Relaxed structures from a DFT study of an O vacancy holding one H in amorphous In-Sn-Zn oxide (In:Sn:Zn = 1:1:1)

They can include metastable forms and reference structures, such as a clean host or a free molecule. Learned potentials proposed many of the starting structures, and made any amorphous part.

A periodic cell (HIn20O89Sn20Zn20, charge +1), relaxed in r2SCAN:
150
Lattice="12.3879 0 0 0 12.3879 0 0 0 12.3879" pbc="T T T"
O 3.372 5.58 0.029
In 10.751 6.959 0.114
O 12.111 0.44 0.172
Sn 1.516 1.385 0.156
O 2.998 12.356 0.155
O 2.629 3.058 0.307
O 0.026 3.241 0.344
O 4.638 10.334 0.331
In 7.449 1.975 0.441
Sn 1.468 4.803 0.361
O 7.29 12.296 0.498
O 5.429 7.471 0.831
O 9.67 1.752 0.905
O 11.797 8.793 0.931
O 0.316 6.334 1.116
O 9.939 10.986 1.068
Sn 7.42 7.419 1.27
Sn 10.858 0.275 1.746
Sn 1.253 8.347 1.704
O 1.935 10.269 1.671
O 10.176 4.323 1.843
O 4.569 4.285 1.9
Zn 4.122 6.329 1.88
O 9.541 7.324 1.914
Zn 5.175 9.412 1.976
In 8.073 11.155 2.108
O 1.71 1.279 2.185
O 7.425 5.599 2.191
Zn 11.998 3.546 2.321
O 7.167 9.15 2.295
O 7.255 2.5 2.441
O 4.434 1.145 2.531
O 1.42 4.284 2.509
In 3.128 11.889 2.489
Zn 10.712 8.937 2.553
O 2.457 7.041 2.781
In 3.218 2.897 2.934
O 11.318 1.987 3.081
O 11.923 11.669 3.138
Sn 9.188 5.729 3.238
O 9.396 0.209 3.268
In 9.189 2.361 3.257
Zn 5.959 4.768 3.311
In 0.531 5.997 3.429
O 12.368 8.103 3.389
O 4.257 10.289 3.451
O 6.733 11.85 3.519
Sn 6.087 1.388 3.716
O 9.623 9.927 3.733
O 5.11 6.664 3.777
In 0.608 0.955 4.019
H 8.838 4.093 4.116
O 10.947 5.625 4.188
O 5.089 3.156 4.268
Zn 8.083 9.028 4.274
O 8.137 7.089 4.43
O 2.24 12.004 4.493
O 2.126 2.284 4.732
Sn 10.54 11.457 4.722
In 3.26 6.886 4.933
Zn 2.898 10.152 4.936
Zn 5.597 10.971 4.947
O 7.82 1.879 4.967
O 5.137 0.579 5.271
O 3.239 4.853 5.426
O 2.127 8.535 5.388
O 6.502 5.015 5.493
O 0.791 5.881 5.543
Sn 6.339 7.119 5.496
In 0.125 8.412 5.511
O 6.619 9.311 5.467
O 11.651 0.611 5.607
O 11.995 10.37 5.648
Sn 3.285 0.748 5.924
In 1.611 3.756 6.238
Sn 4.863 3.945 6.19
O 11.893 3.481 6.252
In 8.001 3.557 6.259
Sn 11.25 5.415 6.311
Zn 8.046 0.514 6.355
O 4.574 7.386 6.433
O 3.84 11.101 6.385
O 9.357 11.487 6.352
O 9.286 5.115 6.544
O 11.065 7.486 6.613
O 3.594 2.536 6.947
Zn 11.015 1.89 6.969
In 0.322 11.661 7.106
O 1.762 0.777 7.266
O 6.27 2.97 7.327
O 6.73 11.83 7.287
O 9.136 2.157 7.418
O 7.002 7.354 7.395
Zn 6.94 9.671 7.432
Zn 8.301 6.071 7.901
O 4.708 5.038 8.044
O 1.701 10.392 8.042
O 11.367 0.347 8.342
O 11.557 5.643 8.34
Sn 3.628 10.733 8.349
O 1.581 3.741 8.367
Zn 5.127 7.468 8.352
O 5.24 9.574 8.508
O 11.276 9.714 8.511
In 9.713 11.2 8.513
O 4.171 0.305 8.736
Sn 11.141 7.668 8.683
In 2.642 1.889 8.917
O 8.226 9.762 8.916
Sn 6.263 0.345 8.968
Sn 5.833 3.84 9.208
O 7.78 4.54 9.169
O 9.303 7.063 9.181
In 2.875 5.045 9.277
O 8.329 0.305 9.463
In 8.756 2.447 9.486
Zn 0.662 9.749 9.492
O 0.506 7.83 9.609
O 6.594 2.121 9.845
O 3.629 6.901 9.813
Zn 11.978 4.636 9.877
O 3.937 3.329 10.106
O 6.271 7.742 10.221
O 3.431 10.071 10.294
In 11.694 0.704 10.389
O 10.746 2.64 10.369
Sn 8.323 8.347 10.385
O 1.309 1.391 10.513
O 5.985 11.721 10.636
Zn 1.919 7.298 10.745
O 10.233 11.572 10.677
O 1.249 5.248 10.785
In 5.551 9.683 10.794
O 5.827 4.861 11.149
Zn 7.853 5.181 11.065
O 10.324 8.466 11.064
O 0.742 10.666 11.179
Zn 8.162 11.544 11.226
Zn 4.937 6.72 11.344
O 10.733 5.211 11.396
O 8.428 3.389 11.624
O 7.603 9.657 11.725
O 8.291 6.824 11.936
In 11.183 10.207 11.893
Sn 2.576 10.375 12.078
Zn 5.148 0.03 12.326
Sn 10.368 3.451 12.302
Sn 4.484 3.742 12.253
O 2.254 8.326 12.327
O 5.428 2.014 12.366

A periodic cell (HIn20O89Sn20Zn20, charge +1), relaxed in HSE06:
150
Lattice="12.3879 0 0 0 12.3879 0 0 0 12.3879" pbc="T T T"
O 3.367 5.555 0.038
In 10.75 6.958 0.125
O 12.102 0.466 0.185
Sn 1.511 1.378 0.15
O 2.976 12.344 0.167
O 2.613 3.05 0.276
O 0.013 3.259 0.327
O 4.631 10.337 0.32
Sn 1.464 4.793 0.36
In 7.444 1.985 0.472
O 7.312 12.316 0.489
O 5.433 7.462 0.846
O 11.805 8.791 0.942
O 9.671 1.783 0.961
O 0.329 6.338 1.094
O 9.95 11.016 1.081
Sn 7.414 7.403 1.282
Sn 1.258 8.331 1.687
O 1.956 10.241 1.675
Sn 10.863 0.296 1.762
O 10.203 4.395 1.792
O 4.552 4.259 1.901
Zn 4.114 6.311 1.878
O 9.534 7.317 1.906
Zn 5.183 9.412 1.954
In 8.081 11.166 2.087
O 1.707 1.288 2.179
O 7.429 5.593 2.192
Zn 11.973 3.551 2.3
O 7.19 9.152 2.269
O 4.424 1.135 2.536
O 7.252 2.48 2.466
O 1.408 4.285 2.489
In 3.115 11.886 2.49
Zn 10.719 8.919 2.561
O 2.452 7.038 2.777
In 3.214 2.878 2.932
O 11.309 2.001 3.098
O 11.925 11.697 3.146
Sn 9.2 5.714 3.208
O 9.409 0.192 3.287
In 9.174 2.317 3.291
Zn 5.949 4.76 3.321
In 0.542 5.991 3.42
O 12.383 8.086 3.38
O 4.261 10.292 3.439
O 6.745 11.865 3.48
Sn 6.072 1.382 3.721
O 5.111 6.649 3.789
O 9.656 9.915 3.76
In 0.61 0.969 4.021
H 8.868 4.071 4.085
O 10.948 5.618 4.169
O 5.079 3.138 4.279
Zn 8.106 9.003 4.264
O 8.133 7.064 4.409
O 2.244 12.015 4.482
O 2.123 2.293 4.727
Sn 10.555 11.457 4.731
In 3.279 6.876 4.94
Zn 2.917 10.152 4.942
Zn 5.62 10.948 4.88
O 7.811 1.883 4.981
O 5.124 0.531 5.24
O 2.138 8.521 5.374
O 3.253 4.859 5.461
O 6.5 5 5.488
O 0.791 5.841 5.515
Sn 6.354 7.1 5.497
In 0.14 8.438 5.473
O 6.636 9.301 5.458
O 11.661 0.612 5.606
O 12.014 10.384 5.657
Sn 3.288 0.738 5.917
In 1.614 3.762 6.227
Sn 4.869 3.93 6.196
O 11.901 3.488 6.269
In 8.004 3.56 6.266
Sn 11.255 5.409 6.278
Zn 8.063 0.526 6.383
O 4.595 7.388 6.421
O 3.795 11.115 6.412
O 9.381 11.504 6.361
O 9.298 5.107 6.549
O 11.103 7.486 6.565
O 3.628 2.5 6.929
Zn 11.018 1.89 6.976
In 0.331 11.68 7.111
O 1.77 0.784 7.256
O 6.285 2.987 7.329
O 6.727 11.854 7.3
O 9.135 2.167 7.431
O 7.012 7.328 7.384
Zn 6.928 9.695 7.429
Zn 8.321 6.065 7.929
O 4.717 5.015 8.048
O 1.683 10.423 8.086
O 1.638 3.742 8.338
O 11.559 5.671 8.299
Zn 5.138 7.489 8.343
O 11.374 0.337 8.351
Sn 3.609 10.752 8.368
O 5.221 9.597 8.504
O 11.261 9.705 8.502
In 9.716 11.196 8.521
Sn 11.141 7.683 8.616
O 4.165 0.304 8.756
In 2.639 1.886 8.906
O 8.235 9.755 8.903
Sn 6.253 0.342 8.976
Sn 5.839 3.835 9.209
O 7.776 4.532 9.191
O 9.327 7.102 9.182
In 2.903 5.029 9.28
O 8.321 0.294 9.466
In 8.741 2.429 9.494
Zn 0.633 9.746 9.513
O 0.441 7.825 9.648
O 6.593 2.117 9.825
O 3.623 6.887 9.806
Zn 11.978 4.795 9.901
O 3.946 3.316 10.101
O 6.263 7.768 10.217
O 3.427 10.081 10.303
In 11.684 0.705 10.397
O 10.674 2.579 10.415
Sn 8.321 8.361 10.391
O 1.303 1.374 10.511
O 5.964 11.734 10.636
Zn 1.915 7.3 10.727
O 10.253 11.561 10.672
O 1.274 5.254 10.787
In 5.547 9.701 10.785
O 5.803 4.849 11.147
Zn 7.825 5.168 11.095
O 10.266 8.485 11.146
O 0.733 10.643 11.213
Zn 8.16 11.554 11.215
Zn 4.944 6.719 11.337
O 10.719 5.218 11.394
O 8.412 3.391 11.664
O 7.582 9.685 11.688
O 8.242 6.835 11.935
In 11.172 10.206 11.917
Sn 2.574 10.366 12.084
Zn 5.137 0.043 12.319
Sn 10.357 3.453 12.298
Sn 4.468 3.734 12.251
O 2.252 8.325 12.319
O 5.434 2.029 12.373

A periodic cell (In20O90Sn20Zn20), relaxed in r2SCAN:
150
Lattice="12.3879 0 0 0 12.3879 0 0 0 12.3879" pbc="T T T"
Zn 5.122 0.012 0
O 3.396 5.555 0.085
In 10.735 6.888 0.149
O 12.079 0.446 0.173
Sn 1.489 1.39 0.162
O 2.965 12.348 0.155
O 2.646 3.037 0.336
O 0.037 3.228 0.318
In 7.445 1.97 0.43
Sn 1.489 4.793 0.387
O 4.619 10.318 0.395
O 7.305 12.297 0.496
O 5.425 7.464 0.823
O 11.796 8.764 0.938
O 9.644 1.806 0.971
O 0.337 6.331 1.104
O 9.934 10.983 1.069
Sn 7.415 7.425 1.264
O 10.29 4.542 1.692
Sn 1.252 8.307 1.702
O 1.899 10.247 1.683
Sn 10.844 0.277 1.753
O 4.639 4.251 1.924
O 9.518 7.368 1.906
Zn 4.236 6.281 2.001
O 7.433 5.606 2.143
Zn 5.12 9.314 2.063
In 8.051 11.096 2.071
O 1.688 1.262 2.191
Zn 11.931 3.57 2.297
O 7.148 9.134 2.313
O 7.143 2.47 2.434
O 4.407 1.091 2.494
O 1.399 4.251 2.511
In 3.075 11.861 2.51
Zn 10.718 8.918 2.558
O 2.438 6.995 2.79
In 3.22 2.877 2.935
O 11.297 1.986 3.06
O 11.905 11.674 3.15
Zn 6.264 4.347 3.173
Sn 9.193 5.742 3.228
O 9.369 0.142 3.264
In 9.111 2.235 3.298
In 0.546 5.974 3.45
O 12.377 8.096 3.393
O 4.176 10.26 3.487
O 6.671 11.754 3.453
Sn 6.04 1.27 3.723
O 5.048 7.038 3.74
O 9.642 9.891 3.76
In 0.573 0.984 4.023
O 8.734 4.037 4.133
O 10.959 5.699 4.189
O 5.06 3.045 4.273
Zn 8.081 9.021 4.29
O 8.13 7.094 4.431
O 2.183 12.007 4.516
O 2.111 2.286 4.738
Sn 10.528 11.434 4.738
In 3.25 6.936 4.929
Zn 5.546 10.892 4.922
O 7.702 1.718 4.965
Zn 2.823 10.157 4.976
O 5.069 0.457 5.25
O 6.393 5.051 5.349
O 3.23 4.862 5.351
Sn 6.295 7.131 5.444
In 0.075 8.4 5.507
O 2.077 8.536 5.455
O 6.613 9.323 5.485
O 11.615 0.611 5.608
O 0.78 5.858 5.571
O 11.993 10.372 5.669
Sn 3.248 0.742 5.939
In 8.011 3.579 6.091
Sn 4.848 3.959 6.137
O 11.879 3.474 6.25
In 1.598 3.786 6.228
Sn 11.212 5.407 6.295
Zn 8.013 0.487 6.408
O 3.748 11.091 6.436
O 9.336 11.455 6.366
O 4.548 7.378 6.457
O 11.02 7.487 6.608
O 9.293 5.078 6.682
O 3.608 2.532 6.942
Zn 10.972 1.899 6.956
In 0.308 11.679 7.116
O 1.724 0.815 7.276
O 6.302 3.062 7.259
O 6.694 11.8 7.328
O 9.085 2.142 7.361
O 6.973 7.348 7.366
Zn 6.916 9.649 7.452
Zn 8.251 6.071 7.919
O 4.675 5.041 8.021
O 1.66 10.444 8.12
O 11.332 0.339 8.345
O 11.603 5.662 8.313
O 1.576 3.759 8.362
Zn 5.119 7.471 8.353
Sn 3.602 10.725 8.394
O 5.219 9.569 8.538
O 11.246 9.695 8.524
In 9.69 11.183 8.521
Sn 11.125 7.653 8.677
O 4.145 0.297 8.777
In 2.628 1.899 8.924
Sn 6.237 0.308 9.009
O 8.195 9.76 8.954
Sn 5.82 3.844 9.161
O 7.755 4.545 9.194
O 9.285 7.069 9.175
In 2.885 5.052 9.274
In 8.729 2.456 9.432
O 8.311 0.298 9.479
Zn 0.612 9.743 9.524
O 0.486 7.823 9.622
O 6.57 2.121 9.787
O 3.627 6.906 9.828
Zn 12.044 4.701 9.857
O 3.926 3.324 10.095
O 6.267 7.736 10.239
O 3.427 10.05 10.331
In 11.669 0.681 10.393
O 10.683 2.577 10.377
Sn 8.321 8.331 10.409
O 1.284 1.393 10.515
Zn 1.91 7.3 10.75
O 10.219 11.535 10.683
O 5.965 11.7 10.683
O 1.294 5.252 10.804
In 5.538 9.659 10.849
O 5.8 4.855 11.134
Zn 7.806 5.171 11.079
O 10.312 8.427 11.096
O 0.721 10.658 11.209
Zn 8.159 11.527 11.23
O 10.761 5.204 11.315
Zn 4.911 6.712 11.373
O 8.411 3.394 11.632
O 7.602 9.636 11.768
O 8.288 6.802 11.936
In 11.166 10.169 11.909
Sn 2.561 10.365 12.104
O 5.427 1.998 12.335
Sn 10.366 3.469 12.266
Sn 4.489 3.733 12.256
O 2.259 8.316 12.333

A periodic cell (In20O90Sn20Zn20), relaxed in HSE06:
150
Lattice="12.3879 0 0 0 12.3879 0 0 0 12.3879" pbc="T T T"
O 3.378 5.535 0.087
O 12.073 0.467 0.184
Sn 1.486 1.38 0.152
In 10.731 6.91 0.159
O 2.946 12.336 0.154
O 2.62 3.032 0.3
O 0.016 3.243 0.307
Sn 1.474 4.784 0.383
O 4.612 10.321 0.367
In 7.43 1.986 0.467
O 7.32 12.323 0.482
O 5.43 7.448 0.848
O 9.641 1.815 1.013
O 11.799 8.767 0.951
O 0.338 6.333 1.085
O 9.943 11.011 1.079
Sn 7.409 7.389 1.299
O 10.288 4.534 1.703
Sn 1.253 8.3 1.688
O 1.925 10.225 1.682
Sn 10.852 0.292 1.771
O 4.606 4.228 1.922
O 9.514 7.337 1.912
Zn 4.208 6.269 1.999
Zn 5.135 9.324 2.007
In 8.059 11.11 2.039
O 1.695 1.266 2.18
O 7.441 5.577 2.159
Zn 11.928 3.552 2.29
O 7.174 9.133 2.279
O 4.406 1.078 2.494
O 7.138 2.472 2.462
O 1.39 4.257 2.495
In 3.078 11.854 2.505
Zn 10.72 8.892 2.573
O 2.429 6.999 2.783
In 3.216 2.849 2.931
O 11.308 1.972 3.069
Zn 6.217 4.36 3.192
Sn 9.204 5.709 3.226
O 11.907 11.682 3.157
O 9.383 0.132 3.281
In 9.104 2.212 3.311
In 0.552 5.976 3.437
O 0.007 8.09 3.385
O 6.692 11.774 3.406
O 4.194 10.249 3.458
Sn 6.034 1.27 3.728
O 5.045 6.963 3.763
O 9.674 9.876 3.792
In 0.585 0.973 4.021
O 8.813 4.011 4.159
O 10.967 5.719 4.18
O 5.037 3.022 4.283
Zn 8.107 8.992 4.285
O 8.113 7.067 4.405
O 2.203 12.009 4.494
O 2.11 2.284 4.734
Sn 10.541 11.436 4.745
Zn 5.592 10.864 4.831
In 3.259 6.911 4.946
O 7.687 1.723 4.971
Zn 2.866 10.151 4.975
O 5.056 0.398 5.206
O 6.394 5.021 5.334
O 3.247 4.855 5.4
Sn 6.302 7.102 5.447
O 2.095 8.523 5.43
O 0.789 5.829 5.541
In 0.098 8.432 5.471
O 6.629 9.306 5.474
O 11.63 0.609 5.605
O 12.007 10.387 5.684
Sn 3.258 0.725 5.929
In 8.03 3.589 6.09
Sn 4.86 3.932 6.148
In 1.598 3.785 6.209
O 11.888 3.489 6.259
Sn 11.223 5.41 6.269
Zn 8.027 0.504 6.423
O 4.564 7.377 6.449
O 9.358 11.478 6.373
O 3.697 11.108 6.465
O 11.067 7.493 6.57
O 9.311 5.091 6.684
O 3.666 2.474 6.929
Zn 10.982 1.902 6.951
In 0.316 11.697 7.126
O 1.734 0.819 7.26
O 6.334 3.09 7.266
O 6.688 11.834 7.336
O 9.096 2.16 7.369
O 6.977 7.307 7.355
Zn 6.9 9.686 7.442
O 4.684 5.013 8.025
Zn 8.277 6.066 7.952
O 1.641 10.466 8.16
O 1.646 3.749 8.318
O 11.608 5.69 8.286
Zn 5.131 7.49 8.343
O 11.34 0.337 8.354
Sn 3.579 10.744 8.41
O 5.2 9.597 8.529
O 11.232 9.691 8.521
In 9.693 11.184 8.524
Sn 11.124 7.672 8.617
O 4.136 0.295 8.798
In 2.628 1.894 8.908
O 8.207 9.75 8.924
Sn 6.224 0.316 9.01
Sn 5.831 3.848 9.167
O 7.759 4.538 9.227
O 9.31 7.107 9.188
In 2.904 5.033 9.274
In 8.715 2.446 9.431
O 8.301 0.295 9.472
Zn 0.585 9.74 9.545
O 0.415 7.82 9.676
O 6.57 2.122 9.77
O 3.617 6.887 9.822
Zn 12.01 4.855 9.901
O 3.935 3.315 10.092
O 6.254 7.768 10.235
O 3.419 10.056 10.333
In 11.655 0.696 10.399
O 10.609 2.538 10.427
Sn 8.313 8.355 10.414
O 1.275 1.38 10.51
Zn 1.907 7.298 10.734
O 10.239 11.536 10.676
O 5.937 11.726 10.675
O 1.301 5.249 10.801
In 5.536 9.69 10.826
O 5.777 4.85 11.135
Zn 7.787 5.166 11.118
O 10.249 8.459 11.178
O 0.713 10.635 11.242
Zn 8.161 11.555 11.213
O 10.724 5.214 11.35
Zn 4.92 6.716 11.366
O 8.391 3.407 11.693
O 7.58 9.69 11.711
O 8.23 6.829 11.943
In 11.155 10.179 11.931
Sn 2.557 10.356 12.103
Sn 4.464 3.732 12.248
O 5.426 2.022 12.342
Sn 10.345 3.466 12.287
O 2.252 8.315 12.325
Zn 5.102 0.038 12.365

A periodic cell (HIn20O89Sn20Zn20, charge -1), relaxed in r2SCAN:
150
Lattice="12.3879 0 0 0 12.3879 0 0 0 12.3879" pbc="T T T"
Zn 5.181 0.071 0.021
O 5.532 2.056 0.03
O 3.432 5.589 0.062
O 12.118 0.422 0.182
Sn 1.487 1.423 0.152
O 0.114 3.214 0.248
In 10.674 6.718 0.195
O 2.963 12.37 0.156
O 2.681 3.05 0.275
Sn 1.523 4.802 0.365
O 4.602 10.364 0.362
O 7.288 12.325 0.542
In 7.556 2.017 0.553
O 9.716 1.817 0.814
O 5.388 7.541 0.853
O 11.714 8.741 1.021
O 9.874 11.089 1.033
O 0.374 6.348 1.078
Sn 7.398 7.398 1.313
O 10.385 4.664 1.412
Sn 10.814 0.358 1.734
Sn 1.201 8.332 1.698
O 1.893 10.263 1.678
O 4.53 4.26 1.943
Zn 4.129 6.347 1.93
O 9.441 7.227 1.993
Zn 5.146 9.398 1.976
O 7.23 5.559 2.065
In 8.068 11.156 2.147
O 1.735 1.29 2.184
Zn 11.883 3.658 2.219
O 7.137 9.165 2.299
O 4.444 1.114 2.487
O 1.412 4.261 2.474
In 3.097 11.883 2.483
O 7.329 2.459 2.562
Zn 10.624 8.724 2.653
O 2.433 7.061 2.8
In 3.192 2.87 2.935
O 11.357 2.033 2.962
O 11.883 11.707 3.114
O 9.383 0.251 3.31
Zn 5.931 4.736 3.335
Sn 9.023 5.464 3.272
In 0.545 5.965 3.431
O 12.345 8.059 3.427
O 4.214 10.277 3.455
In 9.199 2.381 3.643
O 6.715 11.818 3.553
Sn 6.049 1.354 3.736
O 9.575 9.92 3.704
O 5.019 6.624 3.82
In 0.569 0.996 3.977
O 11.003 5.458 4.129
O 5.018 3.119 4.286
Zn 8.029 9.005 4.27
O 7.996 7.08 4.385
O 2.179 12 4.483
O 2.103 2.276 4.749
Sn 10.529 11.439 4.694
Zn 2.848 10.159 4.924
Zn 5.549 10.937 4.947
In 3.185 6.869 4.99
O 7.566 1.804 5.101
O 5.025 0.512 5.235
H 9.924 2.809 5.222
O 3.211 4.839 5.5
O 6.476 4.977 5.508
Sn 6.285 7.098 5.506
In 0.107 8.376 5.537
O 2.107 8.556 5.451
O 6.57 9.311 5.491
O 11.646 0.597 5.59
O 0.812 5.956 5.554
O 11.972 10.347 5.637
Sn 3.211 0.733 5.934
Sn 4.851 3.914 6.204
Sn 11.229 5.389 6.222
In 8.004 3.499 6.311
O 11.952 3.483 6.342
In 1.621 3.727 6.313
O 9.338 11.46 6.335
Zn 7.981 0.433 6.379
O 3.742 11.088 6.42
O 9.258 5.101 6.526
O 4.533 7.376 6.463
O 10.977 7.467 6.553
Zn 10.909 1.899 6.863
O 3.547 2.531 6.98
In 0.291 11.665 7.084
O 1.709 0.804 7.285
O 6.672 11.774 7.331
O 6.229 2.941 7.353
O 6.96 7.336 7.408
O 9.074 2.078 7.493
Zn 6.903 9.629 7.455
Zn 8.277 6.057 7.889
O 4.711 5.028 8.061
O 1.638 10.438 8.113
O 11.564 5.635 8.239
O 11.319 0.264 8.337
Zn 5.108 7.469 8.382
Sn 3.582 10.716 8.382
O 1.554 3.772 8.471
O 5.204 9.567 8.54
O 11.222 9.639 8.497
In 9.683 11.147 8.517
Sn 11.116 7.606 8.64
O 4.143 0.283 8.759
O 8.203 9.709 8.924
Sn 6.235 0.291 9.018
In 2.635 1.873 8.954
O 7.757 4.526 9.148
Sn 5.837 3.808 9.216
O 9.278 7.044 9.171
In 2.945 5.047 9.319
O 8.29 0.214 9.522
In 8.734 2.357 9.539
O 0.523 7.788 9.505
Zn 0.568 9.72 9.508
Zn 12.203 4.686 9.727
O 6.58 2.08 9.849
O 3.646 6.933 9.824
O 3.957 3.296 10.114
O 10.72 2.443 10.335
O 6.271 7.75 10.262
O 3.402 10.052 10.321
In 11.714 0.556 10.392
Sn 8.34 8.32 10.426
O 1.308 1.329 10.502
Zn 1.905 7.339 10.725
O 10.231 11.452 10.676
O 5.923 11.715 10.698
O 1.352 5.308 10.798
In 5.539 9.679 10.846
Zn 7.835 5.165 11.05
O 5.817 4.867 11.139
O 10.845 5.166 11.139
O 10.318 8.35 11.148
O 0.672 10.627 11.199
Zn 8.192 11.536 11.303
Zn 4.928 6.736 11.383
O 8.444 3.389 11.574
O 7.61 9.656 11.743
O 8.275 6.787 11.954
In 11.12 10.115 11.976
Sn 10.45 3.443 12.119
Sn 2.535 10.395 12.088
Sn 4.538 3.747 12.303
O 2.214 8.347 12.32

A periodic cell (HIn20O89Sn20Zn20, charge -1), relaxed in HSE06:
150
Lattice="12.3879 0 0 0 12.3879 0 0 0 12.3879" pbc="T T T"
Zn 5.182 0.077 0.015
O 5.536 2.067 0.036
Sn 1.485 1.415 0.146
O 3.417 5.565 0.064
O 12.114 0.441 0.188
O 2.666 3.043 0.246
O 0.106 3.218 0.235
In 10.663 6.715 0.211
O 2.943 12.355 0.168
O 4.598 10.364 0.346
Sn 1.513 4.791 0.361
O 7.305 12.333 0.532
In 7.555 2.014 0.569
O 9.719 1.821 0.84
O 5.387 7.53 0.868
O 11.724 8.743 1.03
O 9.891 11.102 1.046
O 0.37 6.342 1.056
Sn 7.389 7.381 1.328
O 10.385 4.655 1.403
Sn 10.824 0.365 1.745
Sn 1.201 8.319 1.683
O 1.915 10.236 1.68
O 4.509 4.239 1.94
Zn 4.112 6.336 1.929
O 9.431 7.208 1.996
Zn 5.155 9.398 1.95
O 7.216 5.559 2.076
In 8.081 11.163 2.129
O 1.736 1.297 2.176
Zn 11.879 3.647 2.209
O 7.159 9.165 2.272
O 4.441 1.107 2.498
O 1.403 4.264 2.457
In 3.092 11.881 2.479
O 7.338 2.432 2.57
Zn 10.622 8.711 2.653
O 2.417 7.056 2.788
In 3.195 2.851 2.934
O 11.362 2.028 2.971
O 11.885 11.72 3.122
O 9.399 0.242 3.318
Zn 5.908 4.745 3.347
Sn 9.013 5.449 3.281
In 0.55 5.962 3.421
O 12.352 8.048 3.415
O 4.223 10.282 3.436
O 6.731 11.833 3.515
In 9.197 2.357 3.646
Sn 6.049 1.353 3.741
O 9.595 9.914 3.726
O 4.998 6.614 3.837
In 0.576 0.995 3.977
O 11.014 5.465 4.125
O 5.02 3.108 4.292
Zn 8.037 8.995 4.265
O 7.97 7.075 4.38
O 2.192 12.007 4.468
O 2.106 2.275 4.741
Sn 10.539 11.442 4.701
Zn 2.878 10.159 4.928
Zn 5.577 10.924 4.879
In 3.182 6.849 5.009
O 7.564 1.81 5.104
O 5.022 0.475 5.206
H 9.914 2.832 5.208
O 2.115 8.548 5.424
O 3.227 4.831 5.53
O 6.469 4.976 5.506
O 0.831 5.937 5.529
Sn 6.281 7.091 5.514
In 0.121 8.401 5.494
O 6.576 9.311 5.49
O 11.657 0.599 5.588
O 11.981 10.36 5.649
Sn 3.221 0.724 5.921
Sn 4.863 3.9 6.21
Sn 11.246 5.388 6.199
In 8.018 3.513 6.296
O 11.966 3.494 6.338
In 1.635 3.717 6.303
O 9.36 11.483 6.343
Zn 8.002 0.459 6.408
O 3.703 11.108 6.445
O 9.279 5.101 6.542
O 4.537 7.378 6.46
O 11.022 7.468 6.519
Zn 10.923 1.905 6.865
O 3.587 2.491 6.957
In 0.301 11.681 7.088
O 1.721 0.808 7.27
O 6.675 11.806 7.347
O 6.259 2.97 7.353
O 6.958 7.32 7.403
O 9.085 2.103 7.497
Zn 6.889 9.653 7.459
Zn 8.29 6.059 7.913
O 4.712 5.003 8.065
O 1.626 10.463 8.145
O 11.581 5.658 8.212
O 11.33 0.255 8.348
O 1.612 3.755 8.434
Zn 5.106 7.485 8.38
Sn 3.566 10.739 8.398
O 5.182 9.589 8.537
O 11.21 9.635 8.495
In 9.688 11.147 8.524
Sn 11.12 7.621 8.583
O 4.141 0.285 8.781
In 2.635 1.869 8.942
O 8.212 9.708 8.917
Sn 6.231 0.297 9.026
Sn 5.843 3.811 9.217
O 7.752 4.531 9.176
O 9.304 7.084 9.171
In 2.957 5.023 9.323
O 8.291 0.22 9.52
In 8.726 2.357 9.538
Zn 0.55 9.722 9.522
O 0.466 7.788 9.551
O 6.582 2.083 9.828
Zn 12.16 4.787 9.763
O 3.637 6.908 9.82
O 3.968 3.284 10.109
O 6.257 7.776 10.26
O 3.398 10.066 10.327
In 11.705 0.568 10.399
O 10.685 2.426 10.361
Sn 8.334 8.33 10.432
O 1.306 1.316 10.499
Zn 1.901 7.327 10.715
O 10.25 11.449 10.676
O 5.912 11.728 10.693
O 1.355 5.291 10.793
In 5.534 9.698 10.833
O 5.797 4.854 11.146
Zn 7.815 5.147 11.087
O 10.803 5.168 11.158
O 10.258 8.361 11.231
O 0.668 10.603 11.23
Zn 8.194 11.542 11.288
Zn 4.934 6.731 11.38
O 8.437 3.373 11.594
O 7.59 9.681 11.706
O 8.222 6.799 11.957
In 11.113 10.113 11.99
Sn 10.438 3.435 12.131
Sn 2.532 10.384 12.093
Sn 4.522 3.738 12.301
O 2.21 8.342 12.314
